Relaxed surfaces of Hf5Sn3C (P63/mcm)

Miller indices refer to the conventional cell with roughly a = 8.4 Å, c = 5.7 Å. A slab's termination, or an adsorbate's site, needn't be the most stable one. Unless it was free, the lattice is the bulk crystal's, which may come from another functional.

A (10-10) slab (4 C, 20 Hf and 12 Sn atoms), relaxed in r2SCAN:
36
Lattice="5.7717 0 0 0 8.37 0 0 0 28.1088" pbc="T T F"
Sn 1.443 2.492 7.425
Sn 4.329 5.878 7.425
Hf 0 0 7.988
Hf 2.886 0 7.988
Hf 4.329 3.295 8.882
Hf 1.443 5.075 8.882
Sn 4.329 0.794 10.416
Hf 1.443 2.362 10.435
C 0 4.185 10.439
C 2.886 4.185 10.439
Hf 4.329 6.008 10.435
Sn 1.443 7.576 10.416
Hf 4.329 3.25 12.045
Hf 1.443 5.12 12.045
Hf 0 0 12.839
Hf 2.886 0 12.839
Sn 1.443 2.495 13.355
Sn 4.329 5.875 13.355
Sn 4.329 1.69 14.754
Sn 1.443 6.68 14.754
Hf 0 4.185 15.27
Hf 2.886 4.185 15.27
Hf 1.443 0.935 16.063
Hf 4.329 7.435 16.063
C 0 0 17.669
C 2.886 0 17.669
Hf 4.329 1.823 17.674
Sn 1.443 3.391 17.693
Sn 4.329 4.979 17.693
Hf 1.443 6.547 17.674
Hf 1.443 0.89 19.227
Hf 4.329 7.48 19.227
Hf 0 4.185 20.121
Hf 2.886 4.185 20.121
Sn 4.329 1.693 20.684
Sn 1.443 6.677 20.684

A (11-20) slab (6 C, 30 Hf and 18 Sn atoms), relaxed in r2SCAN:
54
Lattice="5.7717 0 0 0 14.4972 0 0 0 27.0365" pbc="T T F"
Sn 4.329 2.83 7.504
Sn 4.329 11.667 7.504
Hf 4.329 0 7.804
Hf 1.443 1.554 8.5
Sn 4.329 7.249 8.521
Hf 1.443 12.943 8.5
Hf 2.927 4.737 9.231
Hf 5.731 4.737 9.231
Hf 2.927 9.76 9.231
Hf 5.731 9.76 9.231
C 0.012 0 9.418
C 2.874 0 9.418
Sn 1.443 7.249 9.954
Hf 4.329 1.622 10.358
Hf 4.329 12.875 10.358
Sn 1.443 2.94 11.022
Sn 1.443 11.557 11.022
Hf 1.443 0 11.245
Hf 4.329 7.249 11.738
Sn 4.329 4.367 11.806
Sn 4.329 10.13 11.806
Hf 1.443 5.668 12.574
Hf 1.443 8.829 12.574
Sn 4.329 0 12.743
Hf 0 2.451 13.518
Hf 2.886 2.451 13.518
C 0 7.249 13.518
C 2.886 7.249 13.518
Hf 0 12.047 13.518
Hf 2.886 12.047 13.518
Sn 1.443 0 14.293
Hf 4.329 5.668 14.463
Hf 4.329 8.829 14.463
Sn 1.443 4.367 15.231
Sn 1.443 10.13 15.231
Hf 1.443 7.249 15.299
Hf 4.329 0 15.791
Sn 4.329 2.94 16.015
Sn 4.329 11.557 16.015
Hf 1.443 1.622 16.679
Hf 1.443 12.875 16.679
Sn 4.329 7.249 17.083
C 2.898 0 17.619
C 5.759 0 17.619
Hf 0.041 4.737 17.806
Hf 2.845 4.737 17.806
Hf 0.041 9.76 17.806
Hf 2.845 9.76 17.806
Hf 4.329 1.554 18.536
Sn 1.443 7.249 18.516
Hf 4.329 12.943 18.536
Hf 1.443 0 19.233
Sn 1.443 2.83 19.532
Sn 1.443 11.667 19.532

A (21-30) slab (8 C, 40 Hf and 24 Sn atoms), relaxed in r2SCAN:
72
Lattice="5.7717 0 0 0 22.1448 0 0 0 27.649" pbc="T T F"
Sn 4.329 18.458 7.425
Hf 4.329 15.682 8.177
Sn 4.329 12.826 8.355
Hf 1.443 17.335 8.644
Hf 2.895 20.571 8.882
Hf 5.763 20.571 8.882
Hf 1.443 14.253 9.11
Sn 1.443 0.946 9.183
C 0.011 15.938 9.77
C 2.875 15.938 9.77
Sn 4.329 8.548 10.174
Sn 4.329 4.048 10.267
Hf 2.927 11.188 10.353
Hf 5.731 11.188 10.353
Hf 4.329 17.698 10.431
Hf 4.329 1.228 10.831
Sn 1.443 19.067 10.933
Hf 4.329 14.485 10.963
Hf 1.443 2.909 11.355
Hf 2.92 6.265 11.485
Hf 5.738 6.265 11.485
Sn 4.329 20.574 11.461
Sn 1.443 8.857 11.562
Hf 1.443 16.214 11.586
Sn 1.443 13.273 11.805
Hf 1.443 21.996 12.002
C 0.001 1.572 12.596
C 2.885 1.572 12.596
Sn 4.329 11.997 12.821
Sn 4.329 16.492 13.048
Hf 4.329 3.272 13.22
Hf 4.329 9.119 13.3
Hf 0 19.024 13.473
Hf 2.886 19.024 13.473
Sn 1.443 4.784 13.582
Hf 4.329 0.187 13.831
Hf 1.443 10.885 13.818
Sn 4.329 6.288 14.067
Hf 0 14.193 14.176
Hf 2.886 14.193 14.176
Hf 1.443 1.954 14.349
Hf 1.443 7.8 14.429
Sn 1.443 16.726 14.601
Sn 1.443 21.221 14.828
C 2.887 9.501 15.053
C 5.771 9.501 15.053
Hf 4.329 11.221 15.647
Sn 4.329 19.944 15.844
Sn 4.329 2.215 16.087
Hf 4.329 17.003 16.063
Hf 0.034 4.808 16.164
Hf 2.852 4.808 16.164
Sn 1.443 12.644 16.188
Hf 4.329 8.163 16.294
Sn 4.329 14.15 16.716
Hf 1.443 18.732 16.686
Hf 1.443 9.844 16.818
Hf 1.443 15.519 17.218
Hf 0.041 22.029 17.296
Hf 2.845 22.029 17.296
Sn 1.443 7.024 17.382
Sn 1.443 2.524 17.475
C 2.897 17.279 17.879
C 5.761 17.279 17.879
Sn 4.329 10.127 18.466
Hf 4.329 18.964 18.539
Hf 0.009 12.646 18.767
Hf 2.877 12.646 18.767
Hf 4.329 15.883 19.005
Sn 1.443 20.392 19.294
Hf 1.443 17.536 19.472
Sn 1.443 14.759 20.224

A (11-22) slab (10 C, 50 Hf and 30 Sn atoms), relaxed in r2SCAN:
90
Lattice="10.1671 0 0 0 14.4972 0 0 0 25.9687" pbc="T T F"
Sn 6.902 0 7.478
Sn 6.022 4.361 7.748
Sn 6.022 10.137 7.748
Hf 1.892 1.609 8.014
Hf 1.892 12.888 8.014
Sn 0.334 4.302 8.119
Hf 3.208 4.614 8.131
Hf 3.208 9.884 8.131
Sn 0.334 10.195 8.119
C 3.304 0 8.236
Hf 8.142 2.513 8.176
Hf 8.142 11.985 8.176
Hf 6.178 7.249 8.36
Hf 0.269 7.249 8.534
C 8.238 7.249 8.525
Sn 9.714 0 8.698
Hf 4.88 1.572 8.998
Hf 4.88 12.926 8.998
Sn 3.242 7.249 9.366
Hf 8.423 5.559 9.961
Hf 8.423 8.938 9.961
Hf 10.023 2.416 10.488
Sn 2.762 2.945 10.477
Hf 4.878 4.952 10.545
Hf 4.878 9.545 10.545
Sn 2.762 11.552 10.477
Hf 10.023 12.081 10.488
Hf 2.591 0 10.64
C 10.006 7.249 10.642
C 4.893 0 10.651
Hf 7.232 0 10.782
Sn 7.088 2.931 10.831
Sn 7.088 11.566 10.831
Hf 1.464 5.677 11.309
Hf 1.464 8.82 11.309
Sn 6.424 7.249 11.386
Sn 10.102 0 12.157
Hf 4.972 1.599 12.37
Hf 4.972 12.898 12.37
Sn 9.441 4.316 12.737
Sn 9.441 10.181 12.737
Hf 9.284 7.249 12.807
C 6.553 0 12.984
Hf 1.47 2.357 12.984
Hf 6.553 4.83 12.984
C 1.47 7.249 12.984
Hf 6.553 9.668 12.984
Hf 1.47 12.14 12.984
Sn 3.666 4.316 13.231
Hf 3.822 7.249 13.161
Sn 3.666 10.181 13.231
Hf 8.134 1.599 13.599
Hf 8.134 12.898 13.599
Sn 3.005 0 13.811
Sn 6.682 7.249 14.582
Hf 1.475 5.677 14.66
Hf 1.475 8.82 14.66
Sn 6.018 2.931 15.138
Sn 6.018 11.566 15.138
Hf 5.874 0 15.186
Hf 0.348 0 15.328
C 8.214 0 15.317
C 3.1 7.249 15.327
Hf 8.228 4.952 15.424
Hf 8.228 9.545 15.424
Hf 3.083 2.416 15.48
Sn 0.177 2.945 15.491
Sn 0.177 11.552 15.491
Hf 3.083 12.081 15.48
Hf 4.683 5.559 16.008
Hf 4.683 8.938 16.008
Sn 9.864 7.249 16.603
Hf 8.226 1.572 16.971
Hf 8.226 12.926 16.971
Sn 3.393 0 17.271
Hf 2.67 7.249 17.435
C 4.868 7.249 17.444
Hf 6.928 7.249 17.609
C 9.802 0 17.733
Hf 4.964 2.513 17.792
Sn 2.605 4.302 17.85
Hf 9.898 4.614 17.838
Hf 9.898 9.884 17.838
Sn 2.605 10.195 17.85
Hf 4.964 11.985 17.792
Hf 1.047 1.609 17.955
Hf 1.047 12.888 17.955
Sn 7.084 4.361 18.221
Sn 7.084 10.137 18.221
Sn 6.204 0 18.49
